CuHg2GaTeSe2S (P1)

CuHg2GaTeSe2S was derived from CuHg2GaTe4 (I-42m; itself a constructed crystal) by replacing 25% of the Te by S in an ordered pattern, then replacing 66.7% of the Te by Se in an ordered pattern.

How was it computed?
r2SCAN: meta-GGA DFT, gave the structure
HSE06: hybrid DFT, relaxed for itself
PBEsol: plane-wave DFT, relaxed for itself

Computing times, on virtual CPUs of a shared AMD EPYC server
Method | k-points | One run
r2SCAN | 6×6×6 | 4.6 min on 1 CPU
PBEsol | 6×6×6 | 3.3 min on 1 CPU
HSE06 | 3×3×3 | 1.9 min on 1 CPU
One run is the wall time to compute the 8-atom cell from scratch, at fixed geometry with those k-points, plus any analysis of its bands, orbitals and charges, which differs between methods. Semilocal runs correct the energies, forces and stresses of HSE06 for a coarse k-mesh, and a single run's time leaves them out.

Spin-orbit coupling is left out of the properties listed below, though the crystal holds Hg and Te. The formation energy's elemental references include the S8 molecule. The HSE06 k-mesh is coarse, which can put its gap about 0.1 eV off.

Where are the atoms?
{"space_group": "P1 (No. 1)", "abc_angstrom": [5.858, 5.874, 7.286], "angles": [113.3, 113.06, 90.96], "sites": [["Cu", "1a", 0.9862, 0.9573, 0.9792], ["Ga", "1a", 0.4933, 0.514, 0.9925], ["S", "1a", 0.634, 0.6384, 0.7807], ["Se", "1a", 0.3587, 0.8635, 0.2148], ["Se", "1a", 0.1404, 0.1426, 0.7826], ["Te", "1a", 0.8695, 0.353, 0.2176], ["Hg", "1a", 0.2705, 0.7666, 0.5145], ["Hg", "1a", 0.7474, 0.2647, 0.5181]]}

What does the calculation predict?
Property | r2SCAN | HSE06 | PBEsol
Band gap (eV) | 0.00 | 0.60 | 0.00
Formation energy (eV/atom) | −0.364 | −0.418 | −0.288
Volume per atom (Å³) | 25.93 | 26.08 | 25.33
Bulk modulus (GPa) | n/a | n/a | 58

It has no band gap in r2SCAN.

What is known of its stability?
At 0 K, r2SCAN finds no imaginary vibration at the zone centre. Its r2SCAN energy of mixing from CuHg2GaTe3S and CuHg2GaSe3S in the Cm structure is +8 meV/atom.